Relaxed structures from a DFT study of these cases:
- MoCl5 adsorbed on a full inhibitor layer of trimethylamine (bound by NMe3 → C3H8N* + ½ H2; 3.3 per nm²) on bare Mo(110)
- the reaction MoCl5 → MoCl4* + Cl* at a full inhibitor layer of trimethylamine (bound by NMe3 → C3H8N* + ½ H2; 3.3 per nm²) on bare Mo(110)
- MoCl5 adsorbed on a full inhibitor layer of trimethylamine (bound by NMe3 → C3H8N* + ½ H2; 3.3 per nm²), less one molecule per cell, on bare Mo(110)
- the reaction MoCl5 → MoCl4* + Cl* at a full inhibitor layer of trimethylamine (bound by NMe3 → C3H8N* + ½ H2; 3.3 per nm²), less one molecule per cell, on bare Mo(110)

They can include metastable forms and reference structures, such as a clean host or a free molecule. Learned potentials proposed many of the starting structures, and made any amorphous part.

A slab (C15Cl5H40Mo89N5), relaxed in r2SCAN+rVV10 with the first 44 atoms held:
154
Lattice="12.9631 0 0 -6.1003 11.8623 0 0 0 25" pbc="T T F"
Mo 6.482 0 6
Mo 9.15 0.539 6
Mo 11.819 1.078 6
Mo 1.525 1.618 6
Mo 4.194 2.157 6
Mo 6.863 2.696 6
Mo 9.532 3.235 6
Mo -0.762 3.774 6
Mo 1.906 4.314 6
Mo 4.575 4.853 6
Mo 7.244 5.392 6
Mo -3.05 5.931 6
Mo -0.381 6.47 6
Mo 2.288 7.01 6
Mo 4.957 7.549 6
Mo 7.625 8.088 6
Mo -2.669 8.627 6
Mo 0 9.166 6
Mo 2.669 9.706 6
Mo 5.338 10.245 6
Mo -4.957 10.784 6
Mo -2.288 11.323 6
Mo 0 0 8.223
Mo 2.669 0.539 8.223
Mo 5.338 1.078 8.223
Mo 8.007 1.618 8.223
Mo 10.676 2.157 8.223
Mo 0.381 2.696 8.223
Mo 3.05 3.235 8.223
Mo 5.719 3.774 8.223
Mo 8.388 4.314 8.223
Mo -1.906 4.853 8.223
Mo 0.763 5.392 8.223
Mo 3.431 5.931 8.223
Mo 6.1 6.47 8.223
Mo 8.769 7.01 8.223
Mo -1.525 7.549 8.223
Mo 1.144 8.088 8.223
Mo 3.813 8.627 8.223
Mo 6.482 9.166 8.223
Mo -3.813 9.706 8.223
Mo -1.144 10.245 8.223
Mo 1.525 10.784 8.223
Mo 4.194 11.323 8.223
Mo 6.466 0.008 10.414
Mo 11.816 1.073 10.442
Mo 4.197 2.179 10.434
Mo 9.554 3.249 10.404
Mo 4.599 4.847 10.444
Mo 7.252 5.385 10.447
Mo 4.96 7.533 10.442
Mo -4.966 10.775 10.422
Mo 9.155 0.541 10.453
Mo 1.528 1.617 10.462
Mo 6.875 2.704 10.451
Mo -0.742 3.789 10.483
Mo 1.922 4.323 10.48
Mo -3.038 5.943 10.471
Mo -0.356 6.487 10.478
Mo 2.281 7.015 10.515
Mo 7.621 8.072 10.478
Mo -2.663 8.629 10.458
Mo -0.012 9.19 10.465
Mo 2.654 9.698 10.488
Mo 5.329 10.236 10.476
Mo -2.297 11.328 10.463
Mo 2.628 0.52 12.539
Mo 5.368 1.085 12.543
Mo 8.041 1.636 12.526
Mo -0.003 0.013 12.578
Mo 10.675 2.139 12.586
Mo 3.072 3.256 12.618
Mo 8.426 4.346 12.559
Mo -1.934 4.799 12.56
Mo -1.516 7.568 12.612
Mo 6.497 9.168 12.557
Mo -3.795 9.708 12.577
Mo 1.482 10.906 12.582
Mo 0.383 2.699 12.671
Mo 5.739 3.723 12.71
Mo 3.463 5.908 12.696
Mo 6.116 6.449 12.664
Mo 8.806 7.06 12.729
Mo 1.089 8.101 12.701
Mo 3.894 8.553 12.655
Mo -1.15 10.335 12.726
Mo 4.248 11.365 12.704
Mo 0.91 5.402 12.819
C 11.373 0.612 14.344
C 1.433 3.614 14.329
C 6.973 4.75 14.386
C -3.19 8.184 14.41
Cl 2.346 9.485 14.421
C -0.294 11.558 14.43
H 12.447 0.481 14.623
H 5.532 0.768 14.628
H 8.068 4.566 14.589
H 11.113 1.646 14.68
H 2.482 3.368 14.667
H 1.356 4.656 14.713
H -3.511 9.228 14.66
Cl -0.04 6.851 14.795
Mo 2.424 7.09 14.829
Cl 4.894 7.38 14.832
H -2.17 8.118 14.809
H 6.768 5.683 14.921
H 0.701 11.442 14.879
H 3.403 0.323 14.957
H 7.877 2.394 14.992
N 0.468 2.771 15.038
N 6.201 3.639 14.964
N 8.887 7.234 15.099
N -1.266 10.681 15.099
N 4.469 11.486 15.066
H -1.019 4.244 15.153
H 6.085 10.178 15.218
H 8.901 0.839 15.327
H 1.749 1.153 15.338
H -2.626 5.731 15.262
H 4.501 4.79 15.362
H 7.399 8.672 15.38
C 7.073 2.704 15.667
C -2.356 11.451 15.693
C -0.508 3.547 15.818
H 0.186 9.29 15.766
C 9.549 0.211 15.933
C 1.116 1.807 15.932
C 5.137 4.074 15.866
C 9.638 6.265 15.903
C 5.289 10.567 15.857
H 6.51 1.834 16.002
C 7.926 7.921 15.965
H -3.189 10.803 15.968
H 4.527 3.211 16.136
H -1.248 2.866 16.242
H 4.67 9.753 16.234
C -0.651 9.859 16.151
H 8.946 5.55 16.348
H 0.358 1.201 16.431
H 7.202 7.214 16.371
H 2.871 11.273 16.399
H 7.525 3.193 16.542
H 4.094 0.128 16.586
H -0.009 4.102 16.619
Cl 2.389 5.352 16.556
H -1.393 9.168 16.555
H 10.016 0.816 16.724
H 1.709 2.335 16.689
H -2.773 6.772 16.707
H 5.741 11.098 16.707
H 5.549 4.529 16.778
H 8.45 8.409 16.799
H -0.287 10.496 16.967
Cl 2.598 8.384 17.103

A slab (C15Cl5H40Mo89N5, net moment 2.9 μB), relaxed in r2SCAN+rVV10 with the first 44 atoms held:
154
Lattice="12.9631 0 0 -6.1003 11.8623 0 0 0 25" pbc="T T F"
Mo 6.482 0 6
Mo 9.15 0.539 6
Mo 11.819 1.078 6
Mo 1.525 1.618 6
Mo 4.194 2.157 6
Mo 6.863 2.696 6
Mo 9.532 3.235 6
Mo -0.762 3.774 6
Mo 1.906 4.314 6
Mo 4.575 4.853 6
Mo 7.244 5.392 6
Mo -3.05 5.931 6
Mo -0.381 6.47 6
Mo 2.288 7.01 6
Mo 4.957 7.549 6
Mo 7.625 8.088 6
Mo -2.669 8.627 6
Mo 0 9.166 6
Mo 2.669 9.706 6
Mo 5.338 10.245 6
Mo -4.957 10.784 6
Mo -2.288 11.323 6
Mo 0 0 8.223
Mo 2.669 0.539 8.223
Mo 5.338 1.078 8.223
Mo 8.007 1.618 8.223
Mo 10.676 2.157 8.223
Mo 0.381 2.696 8.223
Mo 3.05 3.235 8.223
Mo 5.719 3.774 8.223
Mo 8.388 4.314 8.223
Mo -1.906 4.853 8.223
Mo 0.763 5.392 8.223
Mo 3.431 5.931 8.223
Mo 6.1 6.47 8.223
Mo 8.769 7.01 8.223
Mo -1.525 7.549 8.223
Mo 1.144 8.088 8.223
Mo 3.813 8.627 8.223
Mo 6.482 9.166 8.223
Mo -3.813 9.706 8.223
Mo -1.144 10.245 8.223
Mo 1.525 10.784 8.223
Mo 4.194 11.323 8.223
Mo 9.142 0.54 10.435
Mo 4.207 2.176 10.439
Mo 9.544 3.235 10.44
Mo 4.584 4.849 10.447
Mo -0.375 6.477 10.425
Mo 0.383 11.858 10.448
Mo 11.822 1.08 10.483
Mo 1.528 1.625 10.462
Mo 6.867 2.714 10.459
Mo -0.755 3.776 10.461
Mo 1.906 4.304 10.456
Mo 7.239 5.406 10.474
Mo -3.047 5.932 10.473
Mo 2.28 7.006 10.452
Mo 4.957 7.558 10.465
Mo 7.632 8.089 10.468
Mo -2.665 8.638 10.464
Mo -0.01 9.177 10.456
Mo 2.677 9.701 10.469
Mo 5.336 10.24 10.472
Mo -4.967 10.783 10.46
Mo -2.288 11.33 10.463
Mo 8.048 1.671 12.549
Mo 2.665 0.509 12.57
Mo 5.374 1.071 12.565
Mo 10.659 2.157 12.559
Mo 3.035 3.257 12.596
Mo 8.389 4.355 12.598
Mo -1.934 4.84 12.58
Mo 0.738 5.312 12.587
Mo 3.422 5.958 12.569
Mo 6.134 6.472 12.609
Mo -1.473 7.563 12.583
Mo 1.117 8.017 12.608
Mo 3.823 8.643 12.617
Mo 6.425 9.166 12.641
Mo -3.746 9.692 12.591
Mo 1.539 10.839 12.592
Mo -6.058 11.824 12.605
Mo 5.724 3.745 12.728
Mo 8.818 7.052 12.736
Mo -1.093 10.302 12.733
Mo 4.126 11.275 12.702
Mo 0.373 2.675 12.772
C 1.441 3.843 14.394
C 6.749 4.868 14.408
C -3.027 8.116 14.354
C -0.044 11.437 14.355
C 6.149 10.838 14.488
H 5.829 0.643 14.614
Cl 2.687 7.477 14.602
H -1.95 7.969 14.639
H 2.503 3.658 14.691
H 7.823 4.769 14.693
H -3.277 9.14 14.717
H 6.211 9.742 14.713
H 0.996 11.274 14.734
H 11.36 1.408 14.845
H 1.208 4.865 14.775
H 6.411 5.836 14.835
N 4.755 11.236 14.862
N 5.992 3.742 14.982
N 9.106 7.116 15.036
N -0.997 10.557 15.043
H 7.688 2.495 15.096
N 0.568 2.855 15.06
H -2.232 5.799 15.122
H 3.707 0.243 15.167
H 2.092 1.439 15.245
H 6.872 11.276 15.198
H -0.925 4.289 15.349
H 4.294 4.909 15.373
H 7.515 8.425 15.432
H 0.403 9.025 15.38
H 4.253 9.279 15.448
C 10.831 0.694 15.489
H 9.799 1.014 15.63
C 6.858 2.825 15.732
C -3.046 6.134 15.768
C 4.138 10.295 15.812
C -1.998 11.311 15.804
C 1.333 1.902 15.874
C -0.433 3.506 15.921
C 4.875 4.124 15.856
C -0.332 9.6 15.938
H 3.079 10.524 15.928
H 4.246 3.247 16.016
C 8.138 7.712 15.965
H 6.278 1.963 16.059
H 9.303 5.281 16.056
H -2.813 10.654 16.108
H 0.665 1.132 16.256
H -1.17 2.782 16.254
H 7.497 6.94 16.382
H -1.063 8.909 16.352
H 11.335 0.657 16.466
H 7.262 3.332 16.617
H 1.803 2.422 16.719
H -2.608 6.587 16.665
H -1.544 11.751 16.702
H 0.057 3.957 16.787
H 5.238 4.498 16.817
Cl 0.324 6.534 16.823
H 8.664 8.214 16.788
H 0.161 10.122 16.765
H 4.632 10.361 16.788
Cl 5.038 7.21 17.155
Mo 2.66 6.872 17.273
Cl 2.292 8.923 18.272
Cl 2.796 4.935 18.522

A slab (C15H40Mo88N5), relaxed in r2SCAN+rVV10 with the first 44 atoms held:
148
Lattice="12.9631 0 0 -6.1003 11.8623 0 0 0 25" pbc="T T F"
Mo 6.482 0 6
Mo 9.15 0.539 6
Mo 11.819 1.078 6
Mo 1.525 1.618 6
Mo 4.194 2.157 6
Mo 6.863 2.696 6
Mo 9.532 3.235 6
Mo -0.762 3.774 6
Mo 1.906 4.314 6
Mo 4.575 4.853 6
Mo 7.244 5.392 6
Mo -3.05 5.931 6
Mo -0.381 6.47 6
Mo 2.288 7.01 6
Mo 4.957 7.549 6
Mo 7.625 8.088 6
Mo -2.669 8.627 6
Mo 0 9.166 6
Mo 2.669 9.706 6
Mo 5.338 10.245 6
Mo -4.957 10.784 6
Mo -2.288 11.323 6
Mo 0 0 8.223
Mo 2.669 0.539 8.223
Mo 5.338 1.078 8.223
Mo 8.007 1.618 8.223
Mo 10.676 2.157 8.223
Mo 0.381 2.696 8.223
Mo 3.05 3.235 8.223
Mo 5.719 3.774 8.223
Mo 8.388 4.314 8.223
Mo -1.906 4.853 8.223
Mo 0.763 5.392 8.223
Mo 3.431 5.931 8.223
Mo 6.1 6.47 8.223
Mo 8.769 7.01 8.223
Mo -1.525 7.549 8.223
Mo 1.144 8.088 8.223
Mo 3.813 8.627 8.223
Mo 6.482 9.166 8.223
Mo -3.813 9.706 8.223
Mo -1.144 10.245 8.223
Mo 1.525 10.784 8.223
Mo 4.194 11.323 8.223
Mo 9.138 0.544 10.435
Mo 4.21 2.17 10.446
Mo 9.543 3.232 10.441
Mo -0.371 6.471 10.439
Mo 2.283 7.007 10.446
Mo 4.958 7.565 10.445
Mo 6.476 0 10.452
Mo 11.82 1.08 10.48
Mo 1.525 1.622 10.466
Mo 6.864 2.713 10.458
Mo -0.758 3.779 10.47
Mo 1.904 4.302 10.458
Mo 4.584 4.853 10.461
Mo 7.244 5.396 10.464
Mo -3.046 5.931 10.477
Mo 7.637 8.081 10.468
Mo -2.662 8.637 10.463
Mo 0 9.174 10.469
Mo 2.683 9.712 10.454
Mo 5.345 10.248 10.465
Mo -4.965 10.786 10.458
Mo -2.29 11.327 10.467
Mo 2.659 0.504 12.577
Mo 5.374 1.071 12.588
Mo 8.041 1.666 12.556
Mo 10.649 2.162 12.56
Mo 3.031 3.246 12.596
Mo 8.379 4.345 12.601
Mo -1.934 4.84 12.574
Mo 0.802 5.375 12.608
Mo 3.452 5.975 12.563
Mo 6.12 6.484 12.611
Mo -1.485 7.556 12.596
Mo 1.133 8.054 12.593
Mo 3.777 8.598 12.567
Mo 6.423 9.168 12.614
Mo -3.747 9.701 12.594
Mo 1.547 10.824 12.606
Mo -6.074 11.828 12.627
Mo 5.696 3.765 12.732
Mo 8.815 7.062 12.729
Mo -1.078 10.289 12.735
Mo 4.145 11.3 12.689
Mo 0.354 2.686 12.757
C 1.466 3.841 14.368
C 6.772 4.927 14.37
C -3.066 8.133 14.365
C -0.012 11.396 14.377
C 6.12 10.764 14.484
H 6.22 9.653 14.638
H 5.832 0.579 14.686
H 2.521 3.613 14.674
H 7.819 4.748 14.712
H 1.287 4.89 14.721
H 6.529 5.967 14.704
H -1.993 7.978 14.658
H -3.302 9.172 14.701
H 1.057 11.269 14.705
N 4.703 11.068 14.884
N 5.863 3.962 15.023
H 11.254 1.232 15.096
N 0.549 2.91 15.063
N 9.048 7.163 15.086
H 4.158 9.044 15.137
N -0.884 10.441 15.092
H 4.334 5.38 15.245
H -2.361 5.779 15.172
H 6.813 11.172 15.243
H 2.006 1.431 15.27
H 7.377 2.532 15.254
H -0.873 4.413 15.262
H 0.648 9.024 15.278
H -2.395 11.861 15.323
H 7.55 8.57 15.442
C 10.733 0.449 15.655
C 4.103 9.993 15.684
H 9.69 0.741 15.784
C 6.571 2.978 15.842
C 4.834 4.609 15.836
C -3.125 6.187 15.835
C 1.25 1.924 15.884
C -0.435 3.626 15.875
C -0.124 9.486 15.899
H 3.055 10.22 15.878
C -1.874 11.117 15.929
C 8.098 7.807 15.989
H 5.872 2.198 16.148
H 4.102 3.862 16.147
H 0.541 1.179 16.244
H -1.223 2.948 16.201
H 9.199 5.375 16.186
H -0.788 8.706 16.273
H -2.599 10.394 16.306
H 7.391 7.068 16.371
H 11.21 0.319 16.64
H 4.647 9.884 16.636
H 1.73 2.412 16.747
H 6.994 3.458 16.738
H 5.284 5.068 16.73
H -2.64 6.664 16.701
H 0.051 4.074 16.755
H 8.624 8.267 16.84
H 0.345 9.996 16.755
H -1.386 11.61 16.784

A slab (C15Cl5H40Mo89N5), relaxed in r2SCAN+rVV10 with the first 44 atoms held:
154
Lattice="12.9631 0 0 -6.1003 11.8623 0 0 0 25" pbc="T T F"
Mo 6.482 0 6
Mo 9.15 0.539 6
Mo 11.819 1.078 6
Mo 1.525 1.618 6
Mo 4.194 2.157 6
Mo 6.863 2.696 6
Mo 9.532 3.235 6
Mo -0.762 3.774 6
Mo 1.906 4.314 6
Mo 4.575 4.853 6
Mo 7.244 5.392 6
Mo -3.05 5.931 6
Mo -0.381 6.47 6
Mo 2.288 7.01 6
Mo 4.957 7.549 6
Mo 7.625 8.088 6
Mo -2.669 8.627 6
Mo 0 9.166 6
Mo 2.669 9.706 6
Mo 5.338 10.245 6
Mo -4.957 10.784 6
Mo -2.288 11.323 6
Mo 0 0 8.223
Mo 2.669 0.539 8.223
Mo 5.338 1.078 8.223
Mo 8.007 1.618 8.223
Mo 10.676 2.157 8.223
Mo 0.381 2.696 8.223
Mo 3.05 3.235 8.223
Mo 5.719 3.774 8.223
Mo 8.388 4.314 8.223
Mo -1.906 4.853 8.223
Mo 0.763 5.392 8.223
Mo 3.431 5.931 8.223
Mo 6.1 6.47 8.223
Mo 8.769 7.01 8.223
Mo -1.525 7.549 8.223
Mo 1.144 8.088 8.223
Mo 3.813 8.627 8.223
Mo 6.482 9.166 8.223
Mo -3.813 9.706 8.223
Mo -1.144 10.245 8.223
Mo 1.525 10.784 8.223
Mo 4.194 11.323 8.223
Mo 6.471 0.002 10.433
Mo 9.152 0.535 10.448
Mo 11.814 1.07 10.435
Mo 4.204 2.181 10.444
Mo 9.542 3.247 10.405
Mo 4.59 4.844 10.449
Mo -2.659 8.634 10.448
Mo -4.946 10.794 10.392
Mo 1.528 1.619 10.459
Mo 6.874 2.703 10.455
Mo -0.755 3.782 10.47
Mo 1.916 4.318 10.474
Mo 7.24 5.382 10.458
Mo -3.046 5.937 10.472
Mo -0.357 6.492 10.478
Mo 2.28 7.016 10.518
Mo 4.954 7.54 10.465
Mo 7.629 8.071 10.476
Mo -0.009 9.18 10.475
Mo 2.644 9.697 10.497
Mo 5.322 10.232 10.476
Mo -2.285 11.33 10.462
Mo 2.63 0.517 12.535
Mo 8.025 1.634 12.532
Mo 6.583 9.239 12.53
Mo 12.954 0.011 12.579
Mo 5.387 1.087 12.563
Mo 10.67 2.154 12.57
Mo 3.06 3.25 12.625
Mo 8.384 4.339 12.579
Mo -1.956 4.789 12.552
Mo -1.527 7.582 12.612
Mo -3.784 9.715 12.577
Mo 1.543 10.849 12.595
Mo 0.379 2.697 12.668
Mo 5.71 3.761 12.748
Mo 0.837 5.328 12.738
Mo 3.414 5.917 12.733
Mo 6.081 6.401 12.66
Mo 8.836 7.056 12.704
Mo 1.135 8.084 12.734
Mo 3.874 8.537 12.711
Mo -1.132 10.34 12.718
Mo 4.228 11.358 12.688
C 11.314 0.663 14.305
C 1.387 3.599 14.354
C 6.877 4.82 14.429
Cl 5.678 8.139 14.414
C -3.147 8.156 14.405
C -0.294 11.531 14.44
H 12.386 0.545 14.593
H 5.578 0.75 14.646
H 11.058 1.714 14.606
H 7.961 4.594 14.636
H -3.479 9.205 14.63
Cl 2.322 9.361 14.61
H 2.439 3.374 14.69
H 1.265 4.626 14.738
Cl -0.03 6.832 14.693
H -2.119 8.133 14.792
H 6.697 5.772 14.942
Mo 2.399 6.947 14.904
H 0.7 11.377 14.878
H 3.438 0.375 14.954
N 0.433 2.721 15.037
N 6.052 3.751 15.024
H 8.797 0.877 15.13
H 7.668 2.434 15.123
H -2.677 5.624 15.109
N -1.289 10.686 15.115
N 4.421 11.574 15.087
H -1.072 4.175 15.163
N 8.952 7.24 15.166
H 1.743 1.127 15.321
H 4.433 5.031 15.387
H 6.157 10.489 15.515
H 7.716 8.838 15.747
C -2.37 11.481 15.688
C 9.433 0.339 15.831
C 6.87 2.798 15.772
C -0.581 3.45 15.813
C 9.719 6.193 15.845
H 0.072 9.218 15.773
C 1.094 1.757 15.92
C 5 4.262 15.907
H -3.231 10.855 15.928
C 5.25 10.812 16.025
H 6.257 1.964 16.111
H -1.329 2.743 16.174
H 4.324 3.447 16.167
C 8.17 7.953 16.185
C -0.715 9.848 16.172
H 2.751 11.431 16.337
H 0.346 1.127 16.403
H 9.031 5.518 16.357
H 4.707 9.939 16.385
H 4.069 0.135 16.6
H 9.825 1.039 16.585
H 7.316 3.291 16.648
H -2.556 6.626 16.586
H 7.38 7.314 16.584
H -1.494 9.214 16.597
H 1.668 2.285 16.692
H -0.122 3.969 16.658
Cl 1.961 5.355 16.729
Cl 3.9 7.63 16.704
H 5.429 4.692 16.821
H 5.524 11.449 16.879
H -4.133 8.258 17.01
H -0.302 10.475 16.974

A slab (C12Cl5H32Mo89N4, net moment 0.9 μB), relaxed in r2SCAN+rVV10 with the first 44 atoms held:
142
Lattice="12.9631 0 0 -6.1003 11.8623 0 0 0 25" pbc="T T F"
Mo 6.482 0 6
Mo 9.15 0.539 6
Mo 11.819 1.078 6
Mo 1.525 1.618 6
Mo 4.194 2.157 6
Mo 6.863 2.696 6
Mo 9.532 3.235 6
Mo -0.762 3.774 6
Mo 1.906 4.314 6
Mo 4.575 4.853 6
Mo 7.244 5.392 6
Mo -3.05 5.931 6
Mo -0.381 6.47 6
Mo 2.288 7.01 6
Mo 4.957 7.549 6
Mo 7.625 8.088 6
Mo -2.669 8.627 6
Mo 0 9.166 6
Mo 2.669 9.706 6
Mo 5.338 10.245 6
Mo -4.957 10.784 6
Mo -2.288 11.323 6
Mo 0 0 8.223
Mo 2.669 0.539 8.223
Mo 5.338 1.078 8.223
Mo 8.007 1.618 8.223
Mo 10.676 2.157 8.223
Mo 0.381 2.696 8.223
Mo 3.05 3.235 8.223
Mo 5.719 3.774 8.223
Mo 8.388 4.314 8.223
Mo -1.906 4.853 8.223
Mo 0.763 5.392 8.223
Mo 3.431 5.931 8.223
Mo 6.1 6.47 8.223
Mo 8.769 7.01 8.223
Mo -1.525 7.549 8.223
Mo 1.144 8.088 8.223
Mo 3.813 8.627 8.223
Mo 6.482 9.166 8.223
Mo -3.813 9.706 8.223
Mo -1.144 10.245 8.223
Mo 1.525 10.784 8.223
Mo 4.194 11.323 8.223
Mo 9.126 0.543 10.434
Mo -0.738 3.771 10.449
Mo -3.022 5.928 10.441
Mo -0.369 6.473 10.445
Mo 2.295 7.018 10.443
Mo 2.684 9.705 10.444
Mo 0.37 11.848 10.441
Mo 11.813 1.09 10.466
Mo 1.543 1.628 10.458
Mo 4.215 2.174 10.452
Mo 6.85 2.707 10.469
Mo 9.532 3.239 10.454
Mo 1.904 4.305 10.457
Mo 4.59 4.861 10.466
Mo 7.211 5.374 10.474
Mo 4.978 7.574 10.471
Mo 7.618 8.103 10.47
Mo -2.673 8.623 10.46
Mo -0.014 9.156 10.486
Mo 5.331 10.26 10.45
Mo -4.971 10.782 10.46
Mo -2.307 11.31 10.484
Mo 0.029 0.016 12.545
Mo 10.668 2.134 12.542
Mo 2.663 0.55 12.576
Mo 5.356 1.048 12.579
Mo 8.046 1.675 12.556
Mo 3.054 3.278 12.606
Mo 8.399 4.273 12.588
Mo -1.919 4.857 12.576
Mo 0.81 5.374 12.572
Mo 3.465 5.973 12.558
Mo 8.805 6.983 12.556
Mo 1.177 8.063 12.592
Mo 3.778 8.609 12.576
Mo 1.514 10.813 12.606
Mo 0.35 2.701 12.739
Mo 6.091 6.428 12.735
Mo -1.458 7.542 12.706
Mo 6.459 9.203 12.68
Mo -3.781 9.705 12.71
Mo -1.092 10.265 12.679
Mo 4.134 11.29 12.671
Mo 5.696 3.782 12.842
C 1.42 3.851 14.353
C 0.014 11.409 14.355
H 5.836 0.649 14.506
C 6.094 10.895 14.457
H 1.171 11.482 14.472
H 12.728 -0.001 14.645
H 2.468 3.617 14.652
H 1.247 4.902 14.703
Cl 9.546 5.242 14.678
C 6.083 5.017 14.811
Cl 6.937 7.802 14.761
Mo -3.446 7.876 14.829
N 4.669 11.086 14.85
N 0.51 2.919 15.041
H 4.339 9 14.981
H 7.802 2.991 15.082
N 5.784 3.617 15.107
Cl -3.706 10.255 15.145
H 10.97 1.283 15.172
H 7.057 5.279 15.212
Cl -1.091 7.489 15.158
H 6.578 10.212 15.157
H 1.979 1.435 15.267
H -0.906 4.447 15.288
H 5.323 5.658 15.257
H 1.041 9.302 15.509
N -0.49 10.722 15.528
C 4.188 9.907 15.582
C 10.568 0.411 15.692
C 6.93 2.94 15.74
H 3.862 4.185 15.706
H 3.13 10.017 15.799
H 4.16 0.305 15.921
H 9.499 0.563 15.852
C 1.218 1.936 15.869
H 6.68 1.895 15.916
H 4.226 2.456 15.913
C -0.472 3.635 15.866
C 4.624 3.467 15.994
H 0.514 1.189 16.237
H -1.266 2.958 16.178
C 0.516 9.944 16.221
H 4.761 9.783 16.512
C -1.22 11.557 16.465
H 11.075 0.289 16.66
H 1.69 2.431 16.729
H 7.168 3.426 16.694
H 1.249 10.608 16.716
H 0.018 4.05 16.757
H 5.559 0.353 17.035
H 4.919 3.67 17.031
H 0.042 9.32 16.977
Cl 9.073 7.43 17.184
H -1.765 10.926 17.167

A slab (C12Cl5H32Mo89N4, net moment 0.8 μB), relaxed in r2SCAN+rVV10 with the first 44 atoms held:
142
Lattice="12.9631 0 0 -6.1003 11.8623 0 0 0 25" pbc="T T F"
Mo 6.482 0 6
Mo 9.15 0.539 6
Mo 11.819 1.078 6
Mo 1.525 1.618 6
Mo 4.194 2.157 6
Mo 6.863 2.696 6
Mo 9.532 3.235 6
Mo -0.762 3.774 6
Mo 1.906 4.314 6
Mo 4.575 4.853 6
Mo 7.244 5.392 6
Mo -3.05 5.931 6
Mo -0.381 6.47 6
Mo 2.288 7.01 6
Mo 4.957 7.549 6
Mo 7.625 8.088 6
Mo -2.669 8.627 6
Mo 0 9.166 6
Mo 2.669 9.706 6
Mo 5.338 10.245 6
Mo -4.957 10.784 6
Mo -2.288 11.323 6
Mo 0 0 8.223
Mo 2.669 0.539 8.223
Mo 5.338 1.078 8.223
Mo 8.007 1.618 8.223
Mo 10.676 2.157 8.223
Mo 0.381 2.696 8.223
Mo 3.05 3.235 8.223
Mo 5.719 3.774 8.223
Mo 8.388 4.314 8.223
Mo -1.906 4.853 8.223
Mo 0.763 5.392 8.223
Mo 3.431 5.931 8.223
Mo 6.1 6.47 8.223
Mo 8.769 7.01 8.223
Mo -1.525 7.549 8.223
Mo 1.144 8.088 8.223
Mo 3.813 8.627 8.223
Mo 6.482 9.166 8.223
Mo -3.813 9.706 8.223
Mo -1.144 10.245 8.223
Mo 1.525 10.784 8.223
Mo 4.194 11.323 8.223
Mo 9.141 0.535 10.437
Mo 4.213 2.166 10.423
Mo 1.897 4.29 10.45
Mo 4.949 7.559 10.433
Mo 2.682 9.708 10.447
Mo -4.972 10.783 10.448
Mo 0.383 11.856 10.437
Mo 11.811 1.085 10.489
Mo 1.525 1.62 10.467
Mo 6.865 2.714 10.464
Mo 9.546 3.243 10.469
Mo -0.745 3.768 10.473
Mo 4.585 4.856 10.464
Mo 7.25 5.398 10.485
Mo -3.045 5.933 10.475
Mo -0.372 6.444 10.459
Mo 2.274 6.996 10.462
Mo 7.616 8.082 10.453
Mo -2.681 8.636 10.459
Mo 0.016 9.189 10.452
Mo 5.342 10.251 10.471
Mo -2.297 11.324 10.463
Mo 2.663 0.513 12.546
Mo 3.454 5.953 12.545
Mo 5.361 1.034 12.585
Mo 8.035 1.632 12.557
Mo 10.648 2.141 12.57
Mo 3.053 3.253 12.569
Mo 6.083 6.472 12.623
Mo -1.515 7.597 12.554
Mo 1.187 8.082 12.616
Mo 3.776 8.589 12.573
Mo 6.448 9.165 12.584
Mo -3.762 9.718 12.609
Mo 1.506 10.799 12.637
Mo -6.073 11.822 12.614
Mo 0.374 2.678 12.741
Mo 5.704 3.748 12.726
Mo 8.355 4.276 12.677
Mo -1.932 4.91 12.685
Mo 0.775 5.35 12.695
Mo 8.729 7.055 12.697
Mo -1.077 10.311 12.689
Mo 4.168 11.284 12.69
H 6.01 0.844 14.395
C 1.619 3.608 14.423
C 6.585 4.925 14.437
C 6.122 10.686 14.444
C 0.049 11.543 14.424
H 1.226 11.487 14.455
H 2.687 3.285 14.606
H 6.192 5.934 14.724
Cl 0.44 6.872 14.742
Cl -2.153 9.125 14.658
H 6.354 9.612 14.686
Cl 9.965 4.132 14.839
Mo -2.255 6.559 14.763
H 1.54 4.582 14.918
H 7.579 4.895 14.891
N 4.703 10.934 14.869
H 2.049 1.001 15.04
N 5.739 3.887 15.038
H 4.232 8.875 15.007
N 0.722 2.643 15.082
H 6.804 11.232 15.115
H 11.187 1.104 15.2
Cl 8.435 7.212 15.196
H 7.374 2.587 15.264
H 4.083 5.158 15.282
H -0.549 4.221 15.64
C 4.139 9.795 15.604
C 10.698 0.272 15.712
H 4.276 0.798 15.723
C 1.438 1.557 15.756
H 0.901 9.563 15.758
H 3.086 9.975 15.81
N -0.301 11.258 15.769
H 9.646 0.519 15.861
C 6.546 2.975 15.862
C 4.668 4.447 15.869
C -0.11 3.332 16.08
H 0.717 0.874 16.206
H 5.929 2.149 16.207
H 4.017 3.642 16.214
C -1.49 11.826 16.344
H -0.905 2.676 16.427
H -2.312 11.1 16.403
H 4.688 9.64 16.543
C 0.307 10.148 16.462
H 2.08 1.958 16.553
H 11.18 0.102 16.685
H 6.955 3.513 16.728
H 5.097 4.961 16.74
H 0.507 3.636 16.935
H -0.451 9.478 16.88
Cl -1.733 6.57 17.143
H 0.953 10.492 17.282
H 4.81 0.328 17.359
